Relaxed surfaces of Ge2Hf2TeSe (P4mm)

Miller indices refer to the conventional cell with roughly a = 3.8 Å, c = 8.4 Å. A slab's termination, or an adsorbate's site, needn't be the most stable one. Unless it was free, the lattice is the bulk crystal's, which may come from another functional.

A (001) slab (4 Ge, 4 Hf, 2 Se and 2 Te atoms), relaxed in r2SCAN+rVV10 with the first 4 atoms held:
12
Lattice="3.683 0 0 0 3.683 0 0 0 30.6883" pbc="T T F"
Hf 0 0 12.755
Te 1.841 1.841 14.084
Se 0 0 16.604
Hf 1.841 1.841 17.593
Se 0 0 7.422
Hf 1.841 1.841 8.508
Ge 1.841 0 10.641
Ge 0 1.841 10.641
Ge 1.841 0 19.75
Ge 0 1.841 19.75
Hf 0 0 21.869
Te 1.841 1.841 23.246
